Relaxed structures: amorphous Si62B32Zr6 oxynitride with 57% N

A learned potential made each cell by melting and quenching, and DFT then relaxed it at 0 K.

A cell of the glass, with its volume free (B14N34O26Si26Zr2), relaxed in r2SCAN+rVV10:
102
Lattice="10.4354 0 0 0 10.4354 0 0 0 10.4354" pbc="T T T"
N 5.791 9.25 0.288
Si 5.829 7.485 0.526
N 7.491 6.908 0.613
Si 4.269 9.98 0.612
Si 4.718 2.767 0.734
O 9.602 1.829 0.767
O 9.546 5.088 0.753
B 2.537 4.53 0.855
N 4.101 1.22 1.042
O 0.918 9.902 0.983
Si 7.21 9.886 1.079
O 3.589 3.781 1.278
O 0.887 7.2 1.404
O 6.037 3.092 1.573
N 1.479 4.64 1.815
Si 0.111 5.751 1.817
B 8.109 7.39 1.835
N 4.848 7.243 1.875
N 7.194 0.854 2.116
Si 8.819 1.501 2.146
N 7.79 8.71 2.22
N 3.85 9.575 2.252
B 3.98 8.186 2.513
Si 3.386 0.757 2.553
O 9.015 6.6 2.589
Si 0.76 10.214 2.601
O 1.778 1.031 2.711
N 8.56 3.069 2.763
Si 6.886 3.539 2.844
Si 1.496 7.45 2.893
N 9.615 0.194 2.962
O 6.584 5.098 3.028
Si 1.89 4.642 3.5
N 3.135 7.467 3.499
B 6.855 1.102 3.632
N 0.662 6.042 3.642
Si 8.486 9.444 3.618
Zr 5.025 6.161 3.662
N 1.204 8.945 3.661
O 3.44 4.951 3.769
O 3.831 1.579 3.851
B 9.127 3.393 4.03
N 6.367 2.467 4.155
O 1.637 3.285 4.379
Si 9.417 6.509 4.374
O 5.823 7.916 4.432
N 7.377 0.073 4.473
N 9.016 4.715 4.524
O 9.069 8.189 4.477
O 9.581 2.323 4.826
Si 2.436 8.382 4.844
Si 2.811 2.273 4.942
N 3.672 9.416 5.408
Si 5.542 3.18 5.503
O 3.916 3.226 5.647
O 5.772 4.889 5.56
Si 5.208 8.667 5.715
B 7.164 0.191 5.92
B 9.053 4.868 5.921
N 2.299 1.101 6.049
N 1.797 7.315 5.954
N 9.184 6.303 6.152
B 2.973 10.287 6.336
Si 9.331 2.177 6.406
O 6.166 9.812 6.441
O 4.892 7.321 6.618
N 7.867 1.223 6.71
B 1.531 6.311 6.718
N 9.18 3.83 6.914
Si 5.496 5.844 6.919
N 5.777 2.599 7.106
O 0.066 1.498 7.411
N 1.206 5.209 7.497
B 7.021 2.023 7.637
O 6.921 6.134 7.57
Si 8.393 6.866 7.57
N 2.683 9.995 7.708
Si 1.857 1.172 7.804
N 4.324 5.046 7.873
N 8.334 8.473 7.997
Si 4.469 3.264 8.13
Si 10.051 4.709 8.093
N 2.773 2.693 8.281
O 3.059 7.588 8.574
Si 1.885 4.109 8.708
B 2.944 8.968 8.706
N 9.141 5.927 8.817
N 7.587 2.34 8.91
O 0.335 3.605 9.121
Si 3.723 6.163 9.108
B 8.256 9.157 9.091
O 1.121 0.685 9.398
Zr 9.378 1.297 9.4
N 5.278 3.031 9.608
B 6.738 3.285 9.59
O 5.102 6.65 9.792
N 2.587 5.118 9.922
O 7.223 4.429 10.115
N 2.944 9.529 10.063
N 8.311 10.047 10.135
Si 8.308 5.595 10.272
B 1.671 10.206 10.33

A cell of the glass, with its volume free (B12N32O24Si24Zr3), relaxed in r2SCAN+rVV10:
95
Lattice="10.4921 0 0 0 10.4921 0 0 0 10.4921" pbc="T T T"
Zr 0.833 4.281 0.099
Si 4.86 9.577 0.079
B 0.266 1.316 0.174
N 10.052 2.563 0.241
N 5.815 0.463 0.345
O 5.567 8.139 0.426
N 1.754 1.344 0.487
O 8.599 6.859 0.624
Si 8.465 2.723 0.891
N 0.651 6.294 0.889
N 7.989 9.409 0.874
N 3.353 9.514 0.995
Si 6.927 0.068 1.586
N 8.064 1.263 1.74
O 5.792 5.641 1.727
Si 8.453 8.049 1.721
Si 5.734 7.237 1.814
Si 2.01 2.07 2.075
N 1.507 3.669 2.285
N 8.4 3.658 2.325
Si 0.525 7.027 2.395
Si 3.21 8.665 2.474
O 3.542 1.546 2.588
O 1.899 7.826 2.649
O 4.466 7.705 2.714
N 7.134 7.721 2.75
N 9.859 8.272 2.684
O 5.971 10.19 2.845
Si 8.194 2.129 3.174
Zr 6.548 4.459 3.215
B 2.863 0.632 3.378
N 1.468 0.999 3.352
N 0.137 5.862 3.612
Si 1.124 4.467 3.729
N 6.751 2.408 3.922
N 3.366 9.817 3.895
O 9.258 1.182 4
B 7.294 8.098 4.123
B 9.828 8.554 4.13
Si 5.224 9.901 4.256
Si 0.211 0.617 4.431
O 4.848 4.361 4.439
O 7.807 5.402 4.389
Si 9.373 5.465 4.733
O 10.048 3.84 4.795
N 8.641 8.058 4.831
N 0.424 9.432 4.805
N 2.239 4.808 4.946
N 6.173 8.605 4.936
B 5.991 1.958 4.987
N 5.228 0.77 5.243
N 2.65 7.636 5.303
Si 2.12 9.135 5.269
Si 3.749 4.245 5.59
O 0.43 1.499 5.801
Si 2.274 6.238 5.972
O 5.887 2.812 6.114
B 8.491 7.345 6.135
Si 9.991 2.781 6.16
N 9.37 6.16 6.33
B 6.299 8.424 6.362
O 8.481 2.36 6.539
O 3.776 5.648 6.643
N 3.315 3.019 6.71
N 2.7 9.969 6.791
O 7.373 7.708 6.882
Zr 4.475 1.31 7.115
O 1.292 6.156 7.243
O 5.32 8.992 7.169
Si 7.088 2.899 7.279
N 0.367 3.686 7.273
Si 10.38 5.381 7.575
Si 1.932 3.092 7.759
Si 3.804 8.95 7.811
B 1.869 0.087 7.885
N 7.403 4.392 7.865
B 4.276 6.295 7.884
O 1.86 1.443 8.064
N 6.172 1.729 8.192
B 6.385 5.135 8.249
O 3.493 7.426 8.181
N 5.353 5.884 8.574
N 1.528 9.748 9.04
N 4.021 10.111 9.12
O 2.187 3.831 9.187
N 10.065 5.431 9.215
O 8.104 0.509 9.505
O 10.154 8.215 9.493
Si 6.733 1.388 9.709
B 0.259 9.437 9.662
Si 9.974 6.756 10.224
O 7.219 2.833 10.337
Si 2.549 10.423 10.274
B 8.737 10.27 10.477
N 10.182 10.463 10.473

A cell of the glass, with its volume free (B13N33O24Si25Zr2), relaxed in r2SCAN+rVV10:
97
Lattice="10.292 0 0 0 10.292 0 0 0 10.292" pbc="T T T"
N 3.79 2.174 0.194
N 1.131 1.885 0.278
Si 7.261 2.231 0.422
O 3.68 7.821 0.417
Si 4.736 0.772 0.534
O 3.971 4.795 0.454
N 8.939 1.861 0.564
N 6.318 3.728 0.664
B 2.43 2.431 0.78
N 6.647 8.297 0.864
N 1.938 5.766 0.972
N 6.354 0.989 1.086
B 2.833 4.636 1.164
Si 10.253 1.342 1.507
N 0.296 9.953 1.458
B 6.081 7.245 1.65
O 9.617 6.871 1.814
N 4.274 10.084 1.795
N 2.428 3.455 1.877
Si 0.607 5.949 1.941
Si 3.818 8.509 1.92
B 6.006 4.465 1.961
N 6.196 5.878 2.211
O 2.298 8.277 2.414
Zr 6.478 9.78 2.544
N 5.151 7.807 2.733
Si 1.093 9.313 2.794
O 0.024 2.1 2.895
O 5.388 3.707 2.966
B 1.944 4.119 3.128
N 0.605 4.82 3.148
O 7.899 8.47 3.247
Si 9.122 7.474 3.349
B 5.727 6.623 3.468
O 1.631 0.253 3.734
N 0.251 8.267 3.85
B 9.645 4.781 3.967
N 7.972 1.162 4.072
N 2.941 4.525 4.089
Si 9.381 2.055 4.235
Si 4.401 3.43 4.223
O 4.105 1.783 4.319
N 8.993 6.038 4.307
O 9.089 3.651 4.421
N 6.031 6.571 4.779
O 3.63 9.276 4.8
O 5.929 10.105 4.764
B 1.111 0.41 4.992
Si 4.401 0.408 5.142
B 2.757 5.579 5.225
N 2.588 7.103 5.246
Si 7.399 0.403 5.433
N 0.185 1.45 5.431
Si 1.062 8.05 5.358
O 5.108 3.735 5.631
B 3.527 8.203 5.661
Si 9.084 6.238 6.006
B 6.47 6.643 6.033
N 1.173 9.661 6.032
O 0.038 7.263 6.299
N 8.632 9.774 6.268
O 2.816 4.902 6.394
O 9.841 4.919 6.608
Si 10.098 0.317 6.694
O 4.002 0.695 6.714
O 6.614 1.104 6.713
N 7.744 7.088 6.687
O 5.389 5.963 6.977
N 4.102 8.378 7.022
Si 5.632 4.216 7.081
N 7.22 4.084 7.367
Si 8.343 8.563 7.473
Si 4.503 7 7.926
Si 3.863 9.876 7.906
Si 2.936 4.673 7.982
Si 10.228 4.625 8.136
Si 6.609 0.683 8.285
N 10.187 0.867 8.31
B 7.804 3.262 8.281
N 4.446 3.864 8.332
O 1.486 4.076 8.412
N 9.69 8.416 8.542
N 7.274 9.412 8.492
N 3.118 6.263 8.613
N 9.232 3.435 8.722
O 2.548 9.864 8.806
N 7.064 2.134 9.003
O 10.071 5.976 9.02
O 5.599 7.374 9.01
B 0.024 7.303 9.055
N 5.109 10.234 9.174
Si 9.978 2.119 9.453
Si 6.223 8.729 9.617
Zr 0.753 9.787 9.614
O 1.166 7.697 9.858
Si 4.815 3.555 10.038
Si 2.564 6.858 10.092

A cell of the glass, with its volume free (B13N33O26Si25Zr3), relaxed in r2SCAN+rVV10:
100
Lattice="10.5166 0 0 0 10.5166 0 0 0 10.5166" pbc="T T T"
N 8.336 1.027 0.109
B 9.226 4.489 0.116
Si 0.792 6.555 0.099
B 5.221 8.883 0.14
N 7.592 4.515 0.271
O 6.188 9.89 0.36
N 9.952 3.171 0.502
N 5.875 2.133 0.706
N 9.873 5.751 0.723
N 4.003 8.822 0.76
Si 4.229 1.745 0.916
O 1.253 1.352 0.955
Si 6.654 3.567 1.281
Si 8.96 2.084 1.36
N 3.366 3.168 1.367
N 1.021 7.393 1.573
B 3.532 9.543 1.808
Si 9.971 6.74 2.117
N 3.884 0.579 2.204
O 7.815 2.87 2.216
O 5.654 4.502 2.157
B 2.154 7.54 2.465
O 9.607 1.164 2.579
Zr 1.97 2.153 2.568
O 1.018 3.846 2.707
N 8.765 7.79 2.775
N 2.674 8.868 2.813
O 2.668 6.447 3.223
O 5.897 7.127 3.152
Si 5.735 5.484 3.428
O 6.307 0.609 3.735
Si 4.653 0.676 3.743
N 10.433 6.238 3.744
Si 7.485 7.168 3.65
B 9.432 0.671 3.807
Si 0.394 4.645 3.942
N 7.328 5.473 4.105
O 10.245 10.041 4.08
B 2.852 9.18 4.161
O 9.523 3.813 4.282
N 1.74 1.306 4.575
N 4.571 4.936 4.566
N 4.34 2.139 4.669
Si 3.014 5.747 4.671
Zr 10.037 7.944 4.725
N 3.933 9.934 4.679
N 8.736 1.154 4.985
O 6.863 2.996 5.048
Si 8.135 4.282 4.964
Si 7.051 1.115 5.078
N 1.647 4.745 5.122
O 7.866 8.022 5.081
O 1.68 8.985 5.079
Si 0.966 10.479 5.145
Si 5.136 3.498 5.407
Si 2.985 1.704 5.703
O 3.271 6.997 5.719
B 3.973 9.958 6.174
N 6.507 0.177 6.446
O 0.215 0.243 6.539
Si 9.596 1.441 6.52
O 8.509 4.853 6.453
B 8.099 8.022 6.504
Si 1.316 3.841 6.561
N 10.297 2.973 6.714
B 4.194 7.371 6.674
N 2.652 2.931 6.786
N 9.463 7.853 6.847
N 4.646 8.782 6.751
B 5.988 9.227 6.833
N 3.524 0.567 6.859
N 5.294 3.631 7.069
N 6.966 8.279 7.345
O 4.675 6.401 7.517
Si 9.663 4.369 7.568
B 7.076 0.768 7.672
N 8.449 1.171 7.768
N 0.81 4.938 7.801
Si 5.118 4.932 8.133
Zr 3.864 2.237 8.344
Si 9.64 8.036 8.591
O 6.639 5.623 8.669
O 6.263 0.894 8.782
Si 6.821 7.376 8.81
B 1.492 4.62 9.03
N 8.958 4.591 9.035
O 9.465 9.567 9.044
O 0.171 1.302 9.142
Si 9.242 0.617 9.223
O 8.343 7.333 9.319
O 0.447 7.434 9.271
N 1.953 3.225 9.443
N 4.398 4.199 9.442
B 7.643 4.869 9.438
O 5.681 7.858 9.785
O 3.744 1.155 10.011
N 1.989 5.463 10.117
Si 0.733 2.322 10.264
Si 6.652 0.83 10.428
Si 3.081 4.148 10.506

A cell of the glass, with its volume free (B13N33O24Si25Zr2), relaxed in r2SCAN+rVV10:
97
Lattice="10.476 0 0 0 10.476 0 0 0 10.476" pbc="T T T"
N 5.53 3.676 0.15
B 8.575 9.453 0.296
Si 4.228 2.602 0.521
Si 0.338 5.633 0.497
N 4.164 0.938 0.788
B 9.078 3.187 0.828
O 2.976 4.544 0.881
Si 5.079 7.409 0.939
O 8.043 6.826 1.04
N 9.436 9.997 1.065
N 9.907 4.382 1.261
N 5.158 9.043 1.307
N 9.788 2.207 1.59
O 1.259 6.236 1.744
B 0.191 3.281 1.977
Si 9.592 0.676 2.252
N 4.073 2.83 2.331
B 6.024 9.6 2.333
N 5.604 6.523 2.353
Si 4.238 1.118 2.504
Si 2.888 4.032 2.461
Si 7.315 7.081 2.527
N 1.426 3.114 2.71
O 7.412 2.988 2.776
N 5.774 0.487 2.899
N 7.134 8.791 2.889
Si 1.845 6.679 3.211
N 8.309 0.475 3.413
N 0.372 0.559 3.392
Si 7.013 1.543 3.432
N 3.11 5.464 3.407
O 2.66 8.136 3.366
N 3.004 0.494 3.498
Si 1.647 1.623 3.646
B 8.185 9.495 3.586
Si 4.754 5.93 3.764
N 8.249 6.328 3.755
O 0.544 6.729 4.197
Zr 7.617 4.362 4.277
O 5.674 4.768 4.382
N 9.266 8.896 4.372
Si 2.801 9.458 4.384
Si 9.488 7.164 4.677
Si 10.451 10.105 4.765
O 6.663 2.252 4.922
O 4.623 7.05 4.934
O 1.713 2.095 5.21
O 1.387 9.42 5.18
O 9.376 3.727 5.33
N 3.885 9.448 5.786
N 10.232 0.61 6.222
Si 4.788 8.047 6.155
O 6.383 8.359 6.309
Si 6.441 1.652 6.423
N 9.323 6.916 6.381
N 7.338 0.246 6.502
O 4.874 1.394 6.65
Si 1.167 1.585 6.65
B 9.045 4.078 6.568
N 7.72 4.94 6.606
B 7.223 9.323 6.634
Si 3.906 0.153 7.099
B 8.342 6.178 7.133
Si 8.941 0.199 7.198
O 8.466 9.049 7.266
N 7.189 2.675 7.542
N 2.459 0.885 7.6
B 7.073 4.142 7.617
O 4.413 7.386 7.58
B 9.271 7.838 7.647
N 1.271 2.819 7.878
N 9.542 3.762 7.938
O 10.348 8.567 8.229
N 8.349 6.846 8.428
B 2.41 2.097 8.468
B 0.44 3.835 8.458
O 1.981 7.233 8.517
O 4.508 9.946 8.463
O 9.067 0.997 8.598
Si 8.537 2.545 8.644
Si 3.505 6.898 8.806
N 6.785 4.586 8.903
N 3.815 5.258 8.986
Si 0.893 8.113 9.373
N 3.102 2.686 9.592
N 0.984 4.668 9.554
Si 5.385 5.135 9.639
Si 2.624 4.308 9.769
Si 7.592 7.148 9.926
B 6.831 3.605 10.029
O 7.738 8.836 9.983
N 5.935 6.703 10.09
O 1.701 9.307 10.1
N 8.08 2.927 10.268
O 0.003 7.076 10.291
Zr 3.685 9.753 10.276
O 3.672 7.521 10.411

A cell of the glass, with its volume free (B13N33O26Si26Zr2), relaxed in r2SCAN+rVV10:
100
Lattice="10.5408 0 0 0 10.5408 0 0 0 10.5408" pbc="T T T"
O 6.727 0.884 0.144
N 3.075 7.842 0.055
Si 8.325 7.962 0.182
Zr 8.838 4.615 0.313
Si 9.971 1.903 0.408
O 9.948 8.119 0.431
Si 5.756 5.201 0.8
N 10.528 5.717 1.143
O 0.712 1.387 1.187
O 4.513 4.184 1.162
N 8.863 2.705 1.342
N 5.297 6.791 1.327
B 6.244 0.493 1.359
B 10.337 7.149 1.365
N 2.112 3.581 1.601
B 3.25 4.47 1.572
Si 3.633 7.188 1.598
O 5.267 10.065 1.562
N 3.06 0.671 1.75
N 7.162 4.859 1.688
N 7.674 7.855 1.768
N 2.749 5.785 2.011
Si 1.959 1.931 2.09
B 6.345 7.424 2.118
Si 1.179 4.991 2.159
O 6.74 1.109 2.442
Si 8.111 2.015 2.643
O 10.275 7.63 2.679
N 3.504 8.438 2.739
Si 3.967 10.118 2.657
Si 8.687 7.602 3.175
O 9.089 0.858 3.287
Si 7.288 4.809 3.414
O 6.149 7.53 3.485
N 1.596 2.158 3.739
N 0.493 4.598 3.745
N 7.503 3.102 3.819
N 8.556 5.987 3.817
B 3.855 8.475 4.163
O 8.469 8.856 4.184
B 0.85 3.326 4.261
B 5.446 6.659 4.294
N 5.95 5.295 4.435
N 3.981 9.96 4.388
O 4.947 1.838 4.47
Si 8.683 10.422 4.509
Si 9.879 5.459 4.76
Si 6.537 2.136 4.881
N 4.257 7.251 4.919
N 7.284 0.577 5.248
B 1.714 2.012 5.165
Si 4.084 0.778 5.426
O 3.667 4.558 5.462
O 0.05 6.739 5.511
O 9.931 10.448 5.527
O 0.721 2.913 5.596
Si 5.315 4.444 5.834
O 9.228 4.445 5.877
N 2.637 1.476 6.095
Si 3.66 6.115 6.09
B 1.128 7.326 6.1
N 6.292 3.102 6.307
O 1.212 8.693 6.273
O 2.191 6.572 6.554
Si 6.65 10.506 6.707
N 5.002 0.45 6.79
Si 0.18 9.858 6.766
N 5.027 5.596 7.098
O 6.641 8.948 7.159
Si 8.647 4.512 7.386
Si 1.986 1.697 7.745
N 7.755 5.974 7.69
N 0.652 0.655 7.76
Si 6.781 2.51 7.926
N 7.314 0.815 8.034
O 9.903 9.187 8.055
N 1.535 3.446 8.237
Si 4.649 0.892 8.392
Si 6.122 5.953 8.353
N 8.044 3.39 8.479
N 9.944 5.111 8.497
O 5.357 2.321 8.746
B 2.275 4.514 8.66
Si 6.201 8.808 8.743
B 8.765 6.086 8.751
N 3.061 1.03 8.899
B 0.21 3.949 8.858
O 5.56 7.38 8.923
Si 0.011 10.301 9.1
N 2.682 5.625 9.203
O 5.004 9.942 9.176
Si 7.784 0.282 9.601
O 5.957 5.026 9.714
N 7.548 9.125 9.727
B 2.837 6.778 9.821
N 9.398 0.611 10.011
O 10.384 3.212 9.97
N 8.313 6.457 10.02
O 1.22 9.797 10.016
Zr 3.055 10.094 10.429
